Relaxed structures from a DFT study of Bi on Ga's site in free-standing monolayer GaSe

They can include metastable forms and reference structures, such as a clean host or a free molecule. Learned potentials proposed many of the starting structures, and made any amorphous part.

A slab (BiGa71Se72), relaxed in HSE06:
144
Lattice="22.6561 0 0 -11.328 19.6207 0 0 0 21" pbc="T T F"
Se 7.541 2.182 7.999
Se 11.327 2.182 7.978
Se 15.114 2.182 7.996
Se -1.885 5.437 8.033
Se 1.886 5.437 8.035
Se 5.663 5.436 7.999
Se 9.44 5.448 7.977
Se 13.216 5.448 7.975
Se 16.994 5.437 7.995
Se -3.774 8.719 7.969
Se 0.001 8.708 7.999
Se 3.775 8.718 7.971
Se 7.555 8.716 7.978
Se 11.328 8.718 7.975
Se 15.101 8.716 7.976
Se -5.663 11.989 7.97
Se -1.888 11.988 7.979
Se 1.889 11.987 7.98
Se 5.663 11.989 7.97
Se 9.449 11.995 7.996
Se 13.207 11.995 7.995
Se -7.56 15.266 8.034
Se -3.784 15.264 7.999
Se 0 15.259 7.98
Se 3.784 15.263 7.997
Se 7.561 15.266 8.032
Se -5.675 18.532 8.036
Se -1.889 18.527 7.972
Se 1.888 18.527 7.97
Se 5.674 18.532 8.032
Se 3.758 2.167 8.081
Se 18.899 2.168 8.077
Se 11.329 15.281 8.078
Se 0 2.147 8.166
Se -9.466 18.544 8.166
Se 9.466 18.544 8.164
Ga 7.57 0.002 9.147
Ga 11.328 -0.002 9.123
Ga 15.086 0.002 9.144
Ga 9.44 3.271 9.136
Ga 13.215 3.271 9.134
Ga 7.555 6.537 9.136
Ga 11.328 6.538 9.129
Ga 15.101 6.537 9.133
Ga 3.789 6.551 9.147
Ga 18.868 6.551 9.144
Ga -5.664 9.808 9.121
Ga -1.892 9.808 9.134
Ga 1.893 9.808 9.135
Ga 5.665 9.808 9.123
Ga 9.443 9.806 9.134
Ga 13.213 9.806 9.133
Ga -3.778 13.074 9.135
Ga 0 13.078 9.131
Ga 3.779 13.074 9.134
Ga 7.547 13.061 9.144
Ga 15.109 13.061 9.144
Ga -1.886 16.352 9.136
Ga 1.886 16.352 9.135
Ga -1.895 3.288 9.241
Ga 1.895 3.288 9.242
Ga 5.667 3.27 9.181
Ga 16.989 3.27 9.177
Ga 0 6.541 9.178
Ga 11.328 13.075 9.177
Ga -9.426 16.333 9.242
Ga -5.661 16.347 9.179
Ga 5.662 16.347 9.176
Ga 9.426 16.333 9.238
Ga -7.531 19.614 9.243
Ga 7.531 19.615 9.238
Ga 11.327 19.618 9.409
Ga 7.618 0.001 11.6
Ga 11.328 -0.001 11.579
Ga 15.039 0.001 11.597
Ga 5.675 3.274 11.639
Ga 9.445 3.275 11.592
Ga 13.211 3.275 11.59
Ga 16.981 3.274 11.634
Ga 7.561 6.539 11.592
Ga 11.328 6.538 11.585
Ga 15.095 6.539 11.589
Ga 0 6.569 11.635
Ga 3.812 6.593 11.6
Ga 18.844 6.593 11.597
Ga -1.894 9.818 11.591
Ga 1.895 9.818 11.592
Ga 5.665 9.808 11.578
Ga 9.444 9.8 11.59
Ga 13.212 9.8 11.589
Ga 16.991 9.807 11.577
Ga 7.523 13.02 11.597
Ga 15.134 13.02 11.597
Ga -3.77 13.068 11.591
Ga 0 13.078 11.586
Ga 3.771 13.068 11.591
Ga 11.328 13.066 11.634
Ga -5.637 16.333 11.636
Ga -1.876 16.349 11.592
Ga 1.877 16.349 11.591
Ga 5.637 16.333 11.633
Ga -1.928 3.378 11.69
Ga 1.928 3.378 11.692
Ga -9.364 16.259 11.691
Ga 9.365 16.259 11.688
Ga -7.437 19.598 11.693
Ga 7.436 19.599 11.687
Bi -11.327 19.618 12.297
Se 11.329 2.177 12.738
Se 9.447 5.452 12.746
Se 13.21 5.452 12.744
Se 7.552 8.719 12.738
Se 11.328 8.711 12.744
Se 15.104 8.718 12.736
Se -1.882 11.991 12.744
Se 1.883 11.992 12.744
Se 0.001 15.251 12.744
Se 3.793 2.188 12.819
Se 7.576 2.18 12.763
Se 15.081 2.18 12.76
Se 18.863 2.188 12.815
Se 5.678 5.468 12.763
Se 16.978 5.467 12.759
Se -1.945 5.567 12.792
Se 1.944 5.567 12.794
Se -3.791 8.753 12.754
Se 0 8.755 12.757
Se 3.791 8.754 12.756
Se -5.641 11.957 12.754
Se 5.641 11.958 12.754
Se 9.43 11.967 12.76
Se 13.226 11.966 12.76
Se -7.477 15.149 12.793
Se -3.743 15.239 12.757
Se 3.745 15.24 12.756
Se 7.478 15.15 12.791
Se 11.328 15.239 12.816
Se -5.532 18.517 12.795
Se -1.849 18.523 12.756
Se 1.85 18.524 12.755
Se 5.533 18.518 12.791
Se -0.001 2.694 13.029
Se -8.992 18.269 13.031
Se 8.992 18.271 13.026

A slab (BiGa71Se72), relaxed in HSE06:
144
Lattice="22.6561 0 0 -11.328 19.6207 0 0 0 21" pbc="T T F"
Se 7.542 2.185 7.997
Se 11.328 2.184 7.979
Se 15.115 2.185 7.998
Se -1.886 5.439 8.035
Se 1.886 5.44 8.034
Se 5.663 5.439 7.997
Se 16.994 5.439 7.998
Se 9.44 5.45 7.977
Se 13.216 5.45 7.978
Se -3.774 8.721 7.972
Se 0 8.711 8
Se 3.774 8.722 7.971
Se 7.555 8.719 7.978
Se 11.328 8.72 7.977
Se 15.101 8.718 7.979
Se -5.663 11.992 7.972
Se -1.889 11.991 7.982
Se 1.888 11.991 7.982
Se 5.662 11.992 7.971
Se 9.449 11.997 7.997
Se 13.207 11.997 7.997
Se -7.56 15.268 8.033
Se -3.784 15.266 7.999
Se 0 15.262 7.982
Se 3.784 15.266 8
Se 7.56 15.268 8.033
Se -5.674 18.535 8.034
Se -1.888 18.53 7.972
Se 1.888 18.53 7.972
Se 5.675 18.535 8.035
Se 3.757 2.17 8.078
Se 18.9 2.169 8.08
Se 11.328 15.282 8.077
Se 0 2.149 8.169
Se -9.466 18.546 8.163
Se 9.467 18.546 8.168
Ga 7.569 0.005 9.146
Ga 11.328 0.001 9.124
Ga 15.087 0.004 9.147
Ga 9.441 3.274 9.135
Ga 13.216 3.274 9.136
Ga 7.555 6.539 9.135
Ga 11.328 6.54 9.13
Ga 15.101 6.539 9.136
Ga 3.788 6.554 9.145
Ga 18.868 6.553 9.146
Ga -5.665 9.81 9.124
Ga -1.893 9.811 9.137
Ga 1.893 9.811 9.136
Ga 5.665 9.81 9.123
Ga 9.443 9.809 9.135
Ga 13.214 9.808 9.135
Ga -3.778 13.077 9.136
Ga 0 13.081 9.133
Ga 3.778 13.077 9.136
Ga 7.547 13.063 9.145
Ga 15.109 13.064 9.146
Ga -1.886 16.355 9.137
Ga 1.886 16.355 9.137
Ga -1.895 3.291 9.244
Ga 1.896 3.291 9.242
Ga 5.668 3.272 9.178
Ga 16.989 3.272 9.18
Ga 0 6.543 9.178
Ga 11.328 13.076 9.178
Ga -9.427 16.335 9.238
Ga -5.662 16.35 9.177
Ga 5.662 16.35 9.178
Ga 9.426 16.333 9.24
Ga -7.532 19.617 9.239
Ga 7.531 19.617 9.243
Ga 0.002 -0.001 9.41
Ga 7.616 0.004 11.599
Ga 11.328 0.002 11.58
Ga 15.039 0.004 11.599
Ga 5.675 3.277 11.636
Ga 9.445 3.278 11.592
Ga 13.212 3.278 11.592
Ga 16.982 3.276 11.637
Ga 7.561 6.541 11.591
Ga 11.328 6.54 11.586
Ga 15.096 6.541 11.592
Ga 0 6.572 11.636
Ga 3.812 6.596 11.598
Ga 18.844 6.596 11.599
Ga -5.665 9.811 11.58
Ga -1.895 9.821 11.593
Ga 1.894 9.821 11.593
Ga 5.665 9.81 11.579
Ga 9.444 9.802 11.591
Ga 13.212 9.802 11.591
Ga 7.522 13.022 11.598
Ga 15.133 13.023 11.599
Ga -3.771 13.071 11.593
Ga 0 13.081 11.588
Ga 3.771 13.071 11.593
Ga 11.328 13.067 11.635
Ga -5.638 16.336 11.635
Ga 5.637 16.335 11.636
Ga -1.877 16.352 11.593
Ga 1.876 16.352 11.594
Ga -1.927 3.381 11.692
Ga 1.928 3.383 11.69
Ga -9.367 16.26 11.687
Ga 9.364 16.259 11.689
Ga -7.438 19.603 11.688
Ga 7.438 19.6 11.692
Bi -0.001 0.001 12.296
Se 11.328 2.18 12.739
Se 9.447 5.454 12.746
Se 13.209 5.454 12.746
Se 7.552 8.721 12.738
Se 11.328 8.713 12.745
Se 15.104 8.721 12.738
Se -1.883 11.995 12.746
Se 1.882 11.994 12.746
Se -0.001 15.255 12.746
Se 3.793 2.191 12.816
Se 7.576 2.183 12.762
Se 15.081 2.183 12.763
Se 18.864 2.19 12.818
Se 5.678 5.47 12.761
Se 16.979 5.47 12.762
Se -1.945 5.57 12.794
Se 1.946 5.571 12.793
Se -3.791 8.757 12.757
Se 0 8.758 12.758
Se 3.792 8.756 12.756
Se -5.642 11.961 12.756
Se 5.641 11.96 12.756
Se 9.43 11.969 12.761
Se 13.226 11.969 12.761
Se -7.479 15.154 12.792
Se -3.745 15.243 12.758
Se 3.744 15.243 12.758
Se 7.477 15.151 12.793
Se 11.328 15.24 12.816
Se -5.536 18.521 12.793
Se -1.851 18.527 12.756
Se 1.85 18.527 12.757
Se 5.533 18.521 12.794
Se 0.002 2.701 13.029
Se -8.997 18.274 13.025
Se 8.992 18.269 13.028

A slab (BiGa71Se72, charge -1, net moment 1 μB), relaxed in HSE06:
144
Lattice="22.6561 0 0 -11.328 19.6207 0 0 0 21" pbc="T T F"
Se -9.304 18.439 7.65
Se 9.346 18.463 7.733
Se 7.526 2.183 7.938
Se 11.33 2.179 7.93
Se 15.132 2.182 7.945
Se 5.643 5.428 7.943
Se 9.431 5.436 7.918
Se 13.223 5.435 7.919
Se 17.01 5.425 7.943
Se -3.757 8.701 7.912
Se 3.76 8.704 7.917
Se 7.539 8.696 7.903
Se 11.326 8.695 7.888
Se 15.115 8.695 7.901
Se -5.643 11.965 7.873
Se -1.878 11.979 7.91
Se 1.886 11.982 7.915
Se 5.649 11.974 7.881
Se 9.431 11.965 7.861
Se 13.221 11.964 7.857
Se -7.516 15.215 7.857
Se 7.535 15.236 7.897
Se 11.312 15.246 7.876
Se -3.759 15.256 7.887
Se 0.007 15.264 7.908
Se 3.775 15.263 7.904
Se -5.658 18.542 7.919
Se -1.884 18.537 7.913
Se 1.899 18.537 7.918
Se -0.01 2.164 8.006
Se 0 8.696 7.955
Se 5.685 18.546 7.959
Se 3.701 2.199 8.068
Se 18.946 2.189 8.084
Se -1.868 5.394 8.082
Se 1.867 5.402 8.06
Ga 11.38 19.373 8.808
Ga -5.65 9.796 9.045
Ga 5.652 9.802 9.05
Ga 9.436 9.796 9.033
Ga 13.218 9.795 9.031
Ga 15.115 13.047 9.013
Ga -3.773 13.076 9.04
Ga 7.545 13.055 9.03
Ga 11.326 13.057 9.007
Ga -5.657 16.344 9.031
Ga -9.415 16.35 8.951
Ga 9.421 16.371 9.032
Ga 7.552 -0.002 9.077
Ga 15.113 0.001 9.092
Ga 5.645 3.263 9.133
Ga 9.428 3.26 9.078
Ga 13.229 3.26 9.082
Ga 17.008 3.264 9.142
Ga 3.772 6.538 9.112
Ga 7.537 6.522 9.072
Ga 11.327 6.525 9.058
Ga 15.117 6.521 9.073
Ga 18.874 6.541 9.114
Ga -1.885 9.803 9.081
Ga 1.887 9.804 9.083
Ga 0.003 13.082 9.06
Ga 3.78 13.08 9.052
Ga 5.668 16.345 9.067
Ga -1.885 16.353 9.055
Ga 1.895 16.354 9.064
Ga -7.614 19.574 9.068
Ga 0.006 19.615 9.072
Ga 7.621 19.578 9.133
Ga 0.008 6.544 9.183
Ga -1.816 3.22 9.311
Ga 1.802 3.219 9.308
Bi 0.233 0.378 11.426
Ga 13.22 16.328 11.414
Ga 7.555 -0.001 11.531
Ga 15.107 -0.001 11.544
Ga 9.43 3.262 11.535
Ga 13.227 3.262 11.538
Ga 7.544 6.531 11.529
Ga 11.326 6.531 11.513
Ga 15.108 6.531 11.529
Ga -5.671 9.831 11.501
Ga -1.895 9.836 11.539
Ga 1.895 9.835 11.542
Ga 5.669 9.834 11.505
Ga 9.44 9.806 11.489
Ga 13.213 9.805 11.487
Ga -3.782 13.09 11.497
Ga 0.001 13.097 11.515
Ga 3.785 13.093 11.509
Ga 7.549 13.07 11.481
Ga 11.322 13.063 11.459
Ga 15.105 13.06 11.466
Ga -5.664 16.347 11.486
Ga 5.674 16.347 11.522
Ga -1.89 16.356 11.512
Ga 1.894 16.357 11.521
Ga 9.425 16.416 11.503
Ga -7.596 19.586 11.533
Ga 0.003 19.615 11.528
Ga 5.64 3.268 11.585
Ga 17.015 3.268 11.594
Ga -3.813 6.613 11.558
Ga 0.008 6.596 11.636
Ga 3.798 6.605 11.56
Ga 7.635 19.559 11.608
Ga -1.792 3.34 11.808
Ga 1.768 3.324 11.796
Se 11.328 8.719 12.646
Se 15.098 8.73 12.65
Se -5.674 12.005 12.647
Se 9.444 11.982 12.632
Se 13.212 11.985 12.625
Se -7.557 15.23 12.596
Se 7.56 15.223 12.628
Se 11.335 15.245 12.569
Se 3.768 2.142 12.718
Se 7.556 2.172 12.702
Se 11.327 2.176 12.678
Se 15.097 2.176 12.711
Se 18.882 2.156 12.739
Se 9.443 5.45 12.676
Se 5.672 5.466 12.713
Se 13.209 5.452 12.676
Se 16.979 5.471 12.718
Se 7.557 8.727 12.652
Se -3.807 8.794 12.698
Se -0.002 8.805 12.727
Se 3.805 8.789 12.697
Se -1.896 12.026 12.666
Se 1.894 12.024 12.67
Se 5.673 12.001 12.658
Se -3.781 15.263 12.652
Se -0.002 15.272 12.666
Se 3.777 15.262 12.67
Se -9.356 18.368 12.746
Se -5.648 18.511 12.656
Se -1.883 18.527 12.677
Se 1.882 18.528 12.685
Se 5.649 18.52 12.678
Se -1.96 5.613 12.758
Se 1.956 5.611 12.776
Se 9.344 18.401 12.859
Se -0.019 2.815 13.35

A slab (BiGa71Se72, charge -1, net moment 1 μB), relaxed in HSE06:
144
Lattice="22.6561 0 0 -11.328 19.6207 0 0 0 21" pbc="T T F"
Se 11.312 2.178 7.927
Se 15.106 2.18 7.924
Se 9.421 5.438 7.925
Se 13.203 5.441 7.907
Se 16.986 5.436 7.909
Se -3.772 8.726 7.882
Se 0.003 8.712 7.932
Se 3.77 8.713 7.921
Se 7.54 8.704 7.922
Se 11.315 8.708 7.903
Se 15.096 8.712 7.894
Se -5.655 11.986 7.878
Se -1.883 11.993 7.909
Se 1.892 11.991 7.919
Se 5.661 11.989 7.909
Se 9.437 11.986 7.912
Se 13.203 11.986 7.898
Se -7.549 15.252 7.949
Se -3.778 15.267 7.924
Se 0.003 15.266 7.918
Se 3.784 15.267 7.926
Se -9.411 18.498 7.922
Se -1.895 18.532 7.922
Se 1.889 18.532 7.915
Se 9.399 18.506 7.881
Se -0.013 2.202 7.963
Se 7.515 2.179 7.961
Se 18.902 2.171 8.022
Se -1.89 5.444 7.98
Se 1.88 5.419 8.015
Se 5.643 5.42 7.96
Se 7.563 15.264 7.963
Se 11.322 15.275 7.992
Se -5.688 18.541 7.997
Se 5.678 18.542 7.972
Se 3.72 2.158 8.09
Ga -5.664 9.808 9.033
Ga 13.206 9.805 9.047
Ga 15.109 13.051 9.049
Ga 15.099 0.004 9.086
Ga 9.419 3.261 9.087
Ga 13.212 3.264 9.069
Ga 16.988 3.269 9.102
Ga -0.003 6.545 9.125
Ga 3.772 6.544 9.109
Ga 7.534 6.526 9.086
Ga 11.316 6.531 9.062
Ga 15.098 6.531 9.052
Ga 18.858 6.557 9.061
Ga -1.893 9.809 9.06
Ga 1.889 9.81 9.077
Ga 5.656 9.811 9.067
Ga 9.432 9.806 9.062
Ga -3.779 13.077 9.055
Ga 0.003 13.083 9.064
Ga 3.782 13.084 9.07
Ga 7.55 13.07 9.076
Ga 11.323 13.072 9.083
Ga -5.663 16.346 9.105
Ga -9.426 16.359 9.124
Ga -1.888 16.353 9.074
Ga 1.893 16.355 9.072
Ga 5.669 16.353 9.103
Ga 9.432 16.394 9.142
Ga -3.776 19.616 9.106
Ga -0.001 19.615 9.071
Ga 11.307 19.576 9.093
Ga 1.815 3.241 9.238
Ga -1.863 3.27 9.173
Ga 5.638 3.257 9.16
Ga -7.611 19.576 9.205
Ga 7.593 19.59 9.156
Ga 15.088 0.001 11.537
Ga 9.426 3.264 11.544
Ga 13.212 3.267 11.525
Ga 7.54 6.531 11.542
Ga 11.318 6.533 11.517
Ga 15.093 6.535 11.508
Ga 18.829 6.613 11.509
Ga -5.667 9.813 11.488
Ga -1.897 9.823 11.518
Ga 1.892 9.826 11.534
Ga 5.663 9.826 11.522
Ga 9.435 9.806 11.518
Ga 13.206 9.802 11.503
Ga 15.135 13.007 11.498
Ga -3.773 13.071 11.513
Ga 0.005 13.086 11.519
Ga 3.782 13.087 11.527
Ga 7.543 13.065 11.528
Ga 11.323 13.068 11.536
Ga -1.877 16.349 11.531
Ga 1.894 16.354 11.53
Ga 0.01 19.613 11.527
Ga 5.638 3.258 11.615
Ga 16.986 3.273 11.554
Ga -1.902 3.374 11.639
Ga -0.005 6.578 11.58
Ga 3.79 6.592 11.559
Ga -9.373 16.271 11.585
Ga -5.642 16.33 11.561
Ga 5.668 16.352 11.559
Ga 9.417 16.41 11.611
Ga -3.734 19.61 11.557
Ga 7.597 19.568 11.625
Ga 1.811 3.313 11.704
Ga -7.555 19.548 11.668
Bi 0.363 0.243 11.84
Se 15.1 8.72 12.644
Se 7.563 2.171 12.722
Se 11.326 2.177 12.677
Se 15.085 2.185 12.692
Se 18.86 2.191 12.709
Se 5.663 5.467 12.723
Se 9.439 5.45 12.685
Se 13.206 5.452 12.668
Se 16.972 5.473 12.678
Se -1.976 5.597 12.698
Se 1.927 5.579 12.74
Se 7.548 8.722 12.673
Se 11.324 8.711 12.664
Se -3.803 8.77 12.674
Se -0.008 8.774 12.695
Se 3.79 8.771 12.7
Se -5.643 11.954 12.668
Se -1.883 11.999 12.666
Se 1.89 12.006 12.677
Se 5.659 11.987 12.685
Se 9.435 11.97 12.681
Se 13.223 11.964 12.665
Se -7.485 15.127 12.679
Se -3.745 15.234 12.685
Se 7.533 15.21 12.689
Se 11.329 15.232 12.687
Se 0.009 15.258 12.677
Se 3.767 15.256 12.689
Se -5.557 18.5 12.727
Se -1.847 18.52 12.699
Se 1.879 18.528 12.689
Se 5.613 18.535 12.697
Se 3.755 2.164 12.77
Se -9.05 18.174 13.032
Se 9.216 18.391 12.967
Se -0.1 2.769 13.122

A slab (BiGa71Se72, charge -1, net moment 1 μB), relaxed in HSE06:
144
Lattice="22.6561 0 0 -11.328 19.6207 0 0 0 21" pbc="T T F"
Se 0.014 2.296 7.732
Se -9.292 18.462 7.652
Se 3.783 2.204 7.876
Se 7.579 2.192 7.856
Se 11.358 2.186 7.899
Se 15.136 2.18 7.942
Se 17.006 5.427 7.943
Se 1.903 5.478 7.896
Se 5.683 5.473 7.861
Se 9.462 5.467 7.887
Se 13.234 5.454 7.918
Se -3.774 8.709 7.916
Se -0.001 8.722 7.902
Se 3.784 8.744 7.88
Se 7.568 8.746 7.902
Se 11.338 8.738 7.917
Se 15.107 8.722 7.928
Se -5.666 11.986 7.911
Se -1.886 11.985 7.905
Se 1.896 11.999 7.913
Se 5.672 12.014 7.916
Se 9.451 12.023 7.942
Se 13.201 12.015 7.938
Se -7.558 15.253 7.918
Se -3.763 15.25 7.885
Se 0.016 15.26 7.908
Se -5.606 18.525 7.856
Se -1.854 18.528 7.871
Se 1.915 18.527 7.909
Se -1.889 5.425 7.958
Se 3.8 15.275 7.954
Se 9.448 18.548 8.003
Se 18.907 2.121 8.081
Se 7.586 15.305 8.058
Se 11.276 15.32 8.066
Se 5.723 18.544 8.078
Ga 0.237 0.078 8.806
Ga 7.588 0.01 9.011
Ga 1.862 3.277 9.032
Ga 5.685 3.287 9.007
Ga 9.457 3.279 9.029
Ga 3.796 6.561 9.029
Ga 7.564 6.554 9.032
Ga 1.892 9.81 9.05
Ga 5.667 9.827 9.048
Ga -5.654 16.35 9.029
Ga -1.881 16.353 9.038
Ga -7.538 19.602 8.952
Ga 0.021 19.619 9.043
Ga 15.102 0.007 9.112
Ga -1.814 3.233 9.131
Ga 13.241 3.271 9.071
Ga 17.008 3.262 9.141
Ga -3.771 6.534 9.091
Ga 0.008 6.542 9.066
Ga 15.121 6.537 9.08
Ga 11.343 6.552 9.057
Ga -5.655 9.809 9.07
Ga -1.886 9.805 9.061
Ga 9.45 9.836 9.071
Ga 13.22 9.828 9.077
Ga -7.549 13.085 9.076
Ga -3.774 13.079 9.052
Ga 0.001 13.079 9.057
Ga 3.783 13.087 9.081
Ga 7.553 13.088 9.111
Ga 11.326 13.105 9.132
Ga -9.429 16.431 9.068
Ga 1.898 16.355 9.079
Ga 5.667 16.345 9.181
Ga 9.443 16.453 9.308
Ga 7.631 19.586 9.308
Ga 3.803 0.01 11.416
Bi 11.117 19.233 11.426
Ga 7.574 0.012 11.464
Ga 1.826 3.252 11.503
Ga 5.679 3.287 11.458
Ga 9.446 3.279 11.485
Ga 13.228 3.274 11.528
Ga -3.772 6.54 11.543
Ga 0.01 6.536 11.52
Ga 7.558 6.546 11.488
Ga 11.337 6.548 11.512
Ga 15.118 6.538 11.537
Ga 3.785 6.55 11.48
Ga -5.656 9.812 11.526
Ga -1.889 9.805 11.518
Ga 1.884 9.799 11.507
Ga 5.648 9.797 11.503
Ga 9.446 9.824 11.528
Ga 13.22 9.825 11.534
Ga -7.548 13.081 11.529
Ga -3.78 13.081 11.509
Ga -0.012 13.074 11.512
Ga 3.759 13.065 11.539
Ga 1.864 16.347 11.536
Ga -9.43 16.41 11.533
Ga -5.659 16.354 11.484
Ga -1.898 16.354 11.494
Ga -0.02 19.618 11.498
Ga -1.791 3.229 11.607
Ga 17.009 3.254 11.592
Ga 7.508 13.032 11.559
Ga 11.32 13.106 11.584
Ga 5.623 16.319 11.634
Ga 3.696 19.618 11.556
Ga 9.336 16.43 11.796
Ga 7.539 19.506 11.805
Se 3.796 2.185 12.57
Se 7.557 2.189 12.623
Se 11.319 2.183 12.648
Se 1.925 5.465 12.628
Se 5.675 5.454 12.631
Se 9.443 5.454 12.646
Se -3.778 15.266 12.649
Se -1.903 18.535 12.645
Se -5.636 18.552 12.596
Se 15.082 2.183 12.715
Se 18.904 2.193 12.739
Se -1.883 5.47 12.676
Se 13.213 5.457 12.675
Se 16.994 5.461 12.709
Se -3.774 8.73 12.683
Se 0.001 8.722 12.667
Se 3.772 8.71 12.656
Se 7.55 8.716 12.651
Se 11.332 8.72 12.674
Se 15.109 8.726 12.677
Se 5.621 11.933 12.696
Se -5.656 11.991 12.675
Se -1.897 11.988 12.664
Se 1.863 11.972 12.668
Se 9.432 11.979 12.711
Se 13.227 11.994 12.701
Se 3.704 15.223 12.723
Se -7.525 15.26 12.655
Se -0.032 15.252 12.663
Se 11.36 15.29 12.719
Se -9.253 18.544 12.744
Se 1.81 18.523 12.696
Se 7.449 15.124 12.774
Se 5.488 18.514 12.757
Se 0.067 2.329 12.859
Se 8.879 18.232 13.348

A slab (BiGa71Se72, charge -2), relaxed in HSE06:
144
Lattice="22.6561 0 0 -11.328 19.6207 0 0 0 21" pbc="T T F"
Se -9.225 18.438 7.569
Se 0.026 2.288 7.784
Se 7.576 2.191 7.908
Se 5.68 5.469 7.907
Se 9.464 5.461 7.933
Se 3.774 8.734 7.921
Se 7.564 8.739 7.937
Se 5.66 12.002 7.947
Se -7.549 15.243 7.934
Se -3.761 15.248 7.925
Se -5.6 18.526 7.9
Se -1.855 18.529 7.922
Se 3.764 2.215 7.961
Se 11.362 2.182 7.954
Se 15.151 2.175 8.007
Se 13.242 5.446 7.968
Se 17.017 5.414 8.005
Se 1.897 5.454 7.995
Se -3.767 8.695 7.969
Se -0.005 8.706 7.962
Se 11.34 8.73 7.951
Se 15.115 8.711 7.972
Se -5.663 11.977 7.951
Se -1.888 11.977 7.953
Se 1.888 11.991 7.957
Se 9.446 12.018 7.967
Se 13.207 12.008 7.965
Se 0.011 15.258 7.953
Se 3.789 15.273 7.995
Se 7.553 15.283 8.046
Se 1.914 18.527 7.962
Se 9.409 18.533 8.001
Se -1.877 5.387 8.069
Se 11.274 15.322 8.078
Se 5.723 18.545 8.141
Se 18.935 2.119 8.181
Ga 0.282 0.001 8.75
Ga -7.558 19.586 8.983
Ga 7.581 0.007 9.064
Ga 5.68 3.285 9.065
Ga 9.455 3.274 9.078
Ga 13.251 3.263 9.125
Ga 7.56 6.55 9.073
Ga 11.346 6.548 9.098
Ga 15.133 6.528 9.131
Ga 3.796 6.557 9.086
Ga -5.647 9.804 9.114
Ga -1.885 9.797 9.116
Ga 1.887 9.802 9.099
Ga 5.658 9.82 9.083
Ga 9.448 9.836 9.099
Ga 13.224 9.827 9.109
Ga -7.549 13.093 9.109
Ga -3.778 13.078 9.094
Ga -0.003 13.077 9.102
Ga 3.779 13.084 9.118
Ga 7.542 13.095 9.133
Ga 11.326 13.112 9.146
Ga -5.664 16.344 9.065
Ga -1.886 16.35 9.084
Ga 1.894 16.351 9.125
Ga -9.44 16.467 9.069
Ga 0.02 19.612 9.096
Ga 1.83 3.248 9.159
Ga 17.027 3.252 9.217
Ga -3.762 6.522 9.161
Ga 0.008 6.533 9.156
Ga 5.675 16.333 9.219
Ga 3.779 19.618 9.172
Ga -1.765 3.177 9.266
Ga 9.43 16.444 9.325
Ga 7.656 19.571 9.384
Bi 11.04 19.102 11.268
Ga 3.735 0.005 11.454
Ga 7.546 0.01 11.515
Ga 5.668 3.29 11.514
Ga 9.442 3.273 11.534
Ga 7.555 6.546 11.529
Ga 3.787 6.567 11.533
Ga 5.646 9.805 11.537
Ga -5.695 16.35 11.521
Ga -1.911 16.353 11.54
Ga -9.525 16.518 11.522
Ga 1.761 3.234 11.648
Ga 13.237 3.266 11.582
Ga -3.763 6.546 11.61
Ga 0.007 6.536 11.609
Ga 11.339 6.547 11.553
Ga 15.128 6.532 11.588
Ga -5.657 9.824 11.57
Ga -1.891 9.808 11.574
Ga 1.881 9.802 11.558
Ga 9.445 9.829 11.555
Ga 13.223 9.828 11.565
Ga -7.56 13.117 11.564
Ga -3.79 13.089 11.552
Ga -0.017 13.078 11.557
Ga 3.761 13.068 11.576
Ga 7.506 13.058 11.583
Ga 11.32 13.109 11.598
Ga 1.864 16.345 11.583
Ga -0.025 19.612 11.552
Ga 3.709 19.606 11.616
Ga 17.034 3.243 11.667
Ga 5.648 16.308 11.676
Ga -1.705 3.169 11.754
Ga 9.398 16.48 11.801
Ga 7.595 19.493 11.887
Se 3.8 2.179 12.616
Se -5.675 18.552 12.623
Se 7.555 2.189 12.673
Se 11.318 2.18 12.696
Se -1.896 5.486 12.743
Se 1.95 5.498 12.693
Se 5.68 5.462 12.682
Se 9.444 5.455 12.685
Se 13.214 5.457 12.72
Se -3.783 8.747 12.738
Se 0 8.741 12.73
Se 3.781 8.729 12.705
Se 7.552 8.721 12.682
Se 11.331 8.723 12.704
Se 15.107 8.728 12.715
Se 5.626 11.938 12.723
Se -5.671 12.005 12.71
Se -1.905 11.999 12.708
Se 1.862 11.98 12.708
Se 9.431 11.982 12.725
Se 13.223 11.994 12.723
Se -7.568 15.289 12.668
Se -3.795 15.272 12.686
Se -0.04 15.255 12.707
Se 11.364 15.279 12.731
Se -1.919 18.534 12.691
Se 1.806 18.518 12.747
Se 15.086 2.177 12.773
Se 18.916 2.178 12.817
Se 16.995 5.461 12.771
Se 7.462 15.124 12.811
Se 3.706 15.222 12.758
Se 5.499 18.499 12.802
Se -9.361 18.612 12.765
Se 0.087 2.478 13.147
Se 8.892 18.2 13.431
